Relaxed structures: F-43m CuCl(110) on I4mm BaSrTi2O6(110) [perovskite (100)]

3 cells of CuCl(110) on 2 of BaSrTi2O6(110), with [001] along [1-11]; the film is strained by +4.9% and −1.1% in the plane and −2.9% along its normal. The learned potential PET-MAD placed the film on the substrate, for up to three pairs of terminations. DFT then relaxed up to 6 Å on each side of the interface, with the rest of the substrate held and the rest of the film rigid, and the same atoms of each slab alone.

The interface (10 Ba, 36 Cl, 36 Cu, 60 O, 10 Sr and 20 Ti atoms), relaxed in r2SCAN+rVV10:
172
Lattice="5.5915 0 0 -0.0577 11.1829 0 0 0 53.76" pbc="T T F"
O 1.266 4.208 6.65
O 1.237 9.8 6.65
O 4.052 1.434 6.655
O 1.283 1.476 6.662
O 4.03 4.243 6.667
O 4.023 7.026 6.655
O 1.254 7.067 6.662
O 4.001 9.834 6.667
Ti 2.86 0.03 6.768
Ti 0.057 2.826 6.765
Ti 2.831 5.622 6.768
Ti 0.028 8.417 6.765
Sr 2.8 2.828 8.489
Sr 2.772 8.42 8.489
O 2.732 0.042 8.626
Ba 5.584 0.033 8.569
O 5.501 2.837 8.625
O 2.703 5.633 8.626
Ba 5.555 5.625 8.569
O 5.472 8.428 8.625
Ti 2.846 0.019 10.619
O 1.296 1.448 10.61
O 4.104 1.436 10.592
Ti 0.034 2.813 10.618
O 1.292 4.233 10.607
O 4.089 4.255 10.598
Ti 2.817 5.611 10.619
O 1.267 7.039 10.61
O 4.075 7.027 10.592
Ti 0.005 8.404 10.618
O 1.263 9.825 10.607
O 4.06 9.847 10.598
O 2.739 0.049 12.564
Sr 5.584 0.007 12.564
Ba 2.758 2.819 12.564
O 5.528 2.852 12.564
O 2.711 5.64 12.564
Sr 5.556 5.599 12.564
Ba 2.729 8.411 12.564
O 5.499 8.443 12.564
O 1.331 1.457 14.536
O 4.134 1.45 14.541
Ti -0.013 2.795 14.536
O 1.324 4.246 14.531
O 4.112 4.253 14.536
Ti 2.768 5.59 14.536
O 1.302 7.048 14.536
O 4.105 7.042 14.541
Ti -0.042 8.386 14.536
O 1.295 9.837 14.531
O 4.084 9.844 14.536
Ti 2.739 11.182 14.536
Ba 5.568 0.024 16.508
O 2.747 0.056 16.508
Sr 2.774 2.803 16.508
O 5.521 2.845 16.508
O 2.718 5.647 16.508
Ba 5.539 5.615 16.508
Sr 2.745 8.394 16.508
O 5.492 8.436 16.508
O 1.331 1.457 18.479
O 4.134 1.45 18.474
Ti -0.013 2.795 18.479
O 1.324 4.246 18.485
O 4.112 4.253 18.479
Ti 2.768 5.59 18.479
O 1.302 7.048 18.479
O 4.105 7.042 18.474
Ti -0.042 8.386 18.479
O 1.295 9.837 18.485
O 4.084 9.844 18.479
Ti 2.739 11.182 18.479
O 2.746 0.011 20.414
Sr 5.576 0.053 20.432
Ba 2.752 2.815 20.401
O 5.516 2.87 20.394
Sr 5.547 5.567 20.436
Ba 2.729 8.418 20.449
O 2.727 5.674 20.469
O 5.497 8.394 20.518
O 1.316 1.435 22.329
O 4.151 1.427 22.36
Ti 5.557 2.806 22.435
O 1.316 4.251 22.362
O 4.123 4.26 22.397
Ti 5.54 8.41 22.444
Ti 2.775 0.024 22.461
Ti 2.741 5.592 22.452
O 1.307 7.031 22.527
O 1.29 9.805 22.457
O 4.108 9.81 22.513
O 4.1 7.04 22.579
Sr 2.733 2.777 24.075
Sr 2.727 8.467 24.242
O 2.687 0.177 24.273
O 5.549 2.829 24.287
Ba 5.56 0.116 24.444
O 2.667 5.421 24.41
Ba 5.523 5.556 24.441
O -0.001 8.452 24.547
Cu 2.815 5.1 26.317
Cu 0.128 8.506 26.364
Cl 3.576 10.278 26.919
Cl 2.972 2.97 26.987
Cl 3.475 7.111 26.994
Cu 4.005 1.125 27.718
Cu 1.784 10.632 28.215
Cl 0.559 1.27 28.514
Cl 0.147 4.928 28.459
Cu 2.018 6.202 28.5
Cl 0.633 8.576 28.481
Cu 1.874 3.75 29.13
Cu 4.79 0.569 30.137
Cu 4.674 8.875 30.101
Cu 4.075 4.909 30.153
Cl 2.997 10.402 30.381
Cl 3.291 2.82 30.527
Cl 3.162 6.928 30.45
Cl 0.247 1.165 32.157
Cu 1.606 3.037 32.154
Cl 0.228 4.892 32.157
Cu 1.587 6.764 32.154
Cl 0.209 8.62 32.157
Cu 1.568 10.492 32.154
Cu 4.412 1.173 33.982
Cl 3.033 3.028 33.985
Cu 4.392 4.9 33.982
Cl 3.014 6.756 33.985
Cu 4.373 8.628 33.982
Cl 2.995 10.483 33.985
Cl 0.247 1.165 35.814
Cu 1.606 3.037 35.811
Cl 0.228 4.892 35.814
Cu 1.587 6.764 35.811
Cl 0.209 8.62 35.814
Cu 1.568 10.492 35.811
Cu 4.412 1.173 37.64
Cl 3.033 3.028 37.643
Cu 4.392 4.9 37.64
Cl 3.014 6.756 37.643
Cu 4.373 8.628 37.64
Cl 2.995 10.483 37.643
Cl 0.247 1.165 39.471
Cu 1.606 3.037 39.468
Cl 0.228 4.892 39.471
Cu 1.587 6.764 39.468
Cl 0.209 8.62 39.471
Cu 1.568 10.492 39.468
Cu 4.412 1.173 41.297
Cl 3.033 3.028 41.3
Cu 4.392 4.9 41.297
Cl 3.014 6.756 41.3
Cu 4.373 8.628 41.297
Cl 2.995 10.483 41.3
Cl 0.441 1.156 42.948
Cl 0.421 4.884 42.948
Cl 0.402 8.611 42.948
Cu 1.761 3.05 43.463
Cu 1.742 6.777 43.463
Cu 1.723 10.505 43.463
Cl 3.465 2.951 44.945
Cl 3.446 6.679 44.945
Cl 3.426 10.406 44.945
Cu 5.245 1.051 45.045
Cu 5.226 4.779 45.045
Cu 5.206 8.507 45.045
Cu 1.394 2.97 45.962
Cu 1.375 6.697 45.962
Cu 1.356 10.425 45.962
Cl 0.601 1.101 47.04
Cl 0.581 4.829 47.04
Cl 0.562 8.557 47.04

The strained slab of F-43m CuCl(110) alone (36 Cl and 36 Cu atoms), relaxed in r2SCAN+rVV10:
72
Lattice="5.5915 0 0 -0.0577 11.1829 0 0 0 34.56" pbc="T T F"
Cl 3.16 10.384 6.875
Cl 3.585 2.726 7.314
Cl 3.566 6.857 7.311
Cu 4.123 4.795 7.94
Cu 4.443 0.595 8.124
Cu 4.399 9.006 8.124
Cu 2.309 6.165 9.048
Cu 2.392 10.386 9.011
Cl 0.797 1.059 9.102
Cu 2.314 3.411 9.05
Cl 0.751 8.53 9.099
Cl 0.522 4.788 9.229
Cu 4.756 0.912 10.656
Cu 4.233 4.793 10.667
Cu 4.718 8.681 10.656
Cl 3.278 2.776 11.076
Cl 3.258 6.8 11.077
Cl 3.204 10.379 11.115
Cl 0.318 1.061 12.776
Cu 1.677 2.933 12.773
Cl 0.299 4.789 12.776
Cu 1.658 6.661 12.773
Cl 0.28 8.516 12.776
Cu 1.639 10.388 12.773
Cu 4.483 1.069 14.601
Cl 3.104 2.925 14.604
Cu 4.463 4.797 14.601
Cl 3.085 6.652 14.604
Cu 4.444 8.524 14.601
Cl 3.066 10.38 14.604
Cl 0.318 1.061 16.433
Cu 1.677 2.933 16.43
Cl 0.299 4.789 16.433
Cu 1.658 6.661 16.43
Cl 0.28 8.516 16.433
Cu 1.639 10.388 16.43
Cu 4.483 1.069 18.259
Cl 3.104 2.925 18.262
Cu 4.463 4.797 18.259
Cl 3.085 6.652 18.262
Cu 4.444 8.524 18.259
Cl 3.066 10.38 18.262
Cl 0.318 1.061 20.091
Cu 1.677 2.933 20.088
Cl 0.299 4.789 20.091
Cu 1.658 6.661 20.088
Cl 0.28 8.516 20.091
Cu 1.639 10.388 20.088
Cu 4.483 1.069 21.916
Cl 3.104 2.925 21.919
Cu 4.463 4.797 21.916
Cl 3.085 6.652 21.919
Cu 4.444 8.524 21.916
Cl 3.066 10.38 21.919
Cl 0.512 1.052 23.568
Cl 0.492 4.78 23.568
Cl 0.473 8.508 23.568
Cu 1.832 2.946 24.082
Cu 1.813 6.674 24.082
Cu 1.794 10.401 24.082
Cl 3.536 2.847 25.564
Cl 3.517 6.575 25.564
Cl 3.497 10.303 25.564
Cu 5.316 0.948 25.664
Cu 5.296 4.675 25.664
Cu 5.277 8.403 25.664
Cu 1.465 2.866 26.581
Cu 1.446 6.594 26.581
Cu 1.427 10.322 26.581
Cl 0.672 0.998 27.66
Cl 0.652 4.725 27.66
Cl 0.633 8.453 27.66

The interface (10 Ba, 36 Cl, 36 Cu, 60 O, 10 Sr and 20 Ti atoms), relaxed in r2SCAN+rVV10:
172
Lattice="5.5915 0 0 -0.0577 11.1829 0 0 0 53.76" pbc="T T F"
O 2.719 0.034 6.8
Ba 2.768 2.816 6.79
O 5.54 2.867 6.8
O 2.69 5.625 6.8
Ba 2.739 8.408 6.79
O 5.511 8.458 6.8
Sr 0 0.008 7.075
Sr -0.028 5.6 7.075
Ti 2.793 0.007 8.697
O 4.146 1.434 8.709
O 1.347 1.451 8.725
Ti -0.013 2.805 8.697
O 1.335 4.23 8.741
O 4.117 4.235 8.722
Ti 2.765 5.598 8.697
O 1.318 7.042 8.725
O 4.118 7.025 8.709
Ti -0.042 8.396 8.697
O 1.307 9.822 8.741
O 4.088 9.827 8.722
O 2.752 0.059 10.727
Sr 2.778 2.807 10.75
O 5.513 2.838 10.727
O 2.723 5.651 10.727
Sr 2.749 8.399 10.75
O 5.485 8.43 10.727
Ba 5.572 0.024 10.754
Ba 5.543 5.615 10.754
O 1.331 1.457 12.684
O 4.134 1.45 12.678
Ti -0.013 2.795 12.684
O 1.324 4.246 12.688
O 4.112 4.253 12.684
Ti 2.768 5.59 12.684
O 1.302 7.048 12.684
O 4.105 7.042 12.678
Ti -0.042 8.386 12.684
O 1.295 9.837 12.688
O 4.084 9.844 12.684
Ti 2.739 11.182 12.684
O 2.739 0.049 14.655
Sr 5.584 0.007 14.655
Ba 2.758 2.819 14.655
O 5.528 2.852 14.655
O 2.711 5.64 14.655
Sr 5.556 5.599 14.655
Ba 2.729 8.411 14.655
O 5.499 8.443 14.655
O 1.331 1.457 16.627
O 4.134 1.45 16.632
Ti -0.013 2.795 16.627
O 1.324 4.246 16.622
O 4.112 4.253 16.627
Ti 2.768 5.59 16.627
O 1.302 7.048 16.627
O 4.105 7.042 16.632
Ti -0.042 8.386 16.627
O 1.295 9.837 16.622
O 4.084 9.844 16.627
Ti 2.739 11.182 16.627
Ba 5.568 0.024 18.599
O 2.747 0.056 18.599
Sr 2.774 2.803 18.599
O 5.521 2.845 18.599
O 2.718 5.647 18.599
Ba 5.539 5.615 18.599
Sr 2.745 8.394 18.599
O 5.492 8.436 18.599
O 1.337 1.48 20.549
O 4.131 1.47 20.518
Ti 5.556 2.753 20.529
O 4.118 7.074 20.549
Ti 5.529 8.356 20.546
O 1.321 4.279 20.588
O 4.103 4.271 20.555
Ti 2.751 5.563 20.561
O 1.308 7.098 20.562
O 1.291 9.877 20.622
O 4.072 9.858 20.564
Ti 2.721 11.15 20.558
Ba 2.747 2.806 22.527
O 5.479 2.804 22.493
O 2.737 5.705 22.522
O 2.833 0.086 22.578
Sr 5.532 5.609 22.587
Ba 2.741 8.417 22.611
O 5.452 8.444 22.578
Sr 5.454 11.164 22.641
Ti 5.571 2.79 24.347
O 1.309 4.269 24.345
O 4.15 4.367 24.326
O 1.255 1.47 24.378
Ti 2.722 5.489 24.427
O 1.267 7.035 24.425
O 1.282 9.898 24.429
Ti 0.013 8.315 24.451
Ti 2.591 11.178 24.483
O 4.091 1.672 24.634
O 4.116 7.098 24.626
O 4.092 9.982 24.598
Cu 3.331 2.679 26.172
Cu 4.163 6.974 26.54
Cu 4.128 9.827 26.5
Cl 2.581 0.578 26.963
Cl 2.738 4.715 26.959
Cl 2.298 8.338 27.036
Cl 5.488 2.473 28.147
Cl 5.438 6.61 28.351
Cu 0.687 4.529 28.558
Cl 5.021 10.078 28.559
Cu 1.182 0.342 28.851
Cu 1.294 8.93 29.021
Cu 4.365 3.231 29.924
Cu 4.225 5.785 30.019
Cl 2.423 4.468 30.279
Cl 2.62 1.097 30.414
Cu 3.085 10.147 30.42
Cl 2.656 7.981 30.52
Cu 0.989 0.839 32.073
Cl 5.202 2.695 32.076
Cu 0.969 4.566 32.073
Cl 5.183 6.422 32.076
Cu 0.95 8.294 32.073
Cl 5.163 10.15 32.076
Cl 2.416 0.831 33.905
Cu 3.775 2.703 33.902
Cl 2.396 4.558 33.905
Cu 3.756 6.43 33.902
Cl 2.377 8.286 33.905
Cu 3.736 10.158 33.902
Cu 0.989 0.839 35.73
Cl 5.202 2.695 35.733
Cu 0.969 4.566 35.73
Cl 5.183 6.422 35.733
Cu 0.95 8.294 35.73
Cl 5.163 10.15 35.733
Cl 2.416 0.831 37.562
Cu 3.775 2.703 37.559
Cl 2.396 4.558 37.562
Cu 3.756 6.43 37.559
Cl 2.377 8.286 37.562
Cu 3.736 10.158 37.559
Cu 0.989 0.839 39.388
Cl 5.202 2.695 39.391
Cu 0.969 4.566 39.388
Cl 5.183 6.422 39.391
Cu 0.95 8.294 39.388
Cl 5.163 10.15 39.391
Cl 2.416 0.831 41.219
Cu 3.775 2.703 41.217
Cl 2.396 4.558 41.219
Cu 3.756 6.43 41.217
Cl 2.377 8.286 41.219
Cu 3.736 10.158 41.217
Cl 5.395 2.686 42.868
Cl 5.376 6.414 42.868
Cl 5.357 10.141 42.868
Cu 1.144 0.852 43.383
Cu 1.125 4.58 43.383
Cu 1.105 8.307 43.383
Cl 2.847 0.753 44.865
Cl 2.828 4.481 44.865
Cl 2.809 8.209 44.865
Cu 4.608 2.581 44.964
Cu 4.589 6.309 44.964
Cu 4.569 10.037 44.964
Cu 0.776 0.772 45.881
Cu 0.757 4.5 45.881
Cu 0.738 8.227 45.881
Cl 5.555 2.631 46.96
Cl 5.536 6.359 46.96
Cl 5.517 10.087 46.96
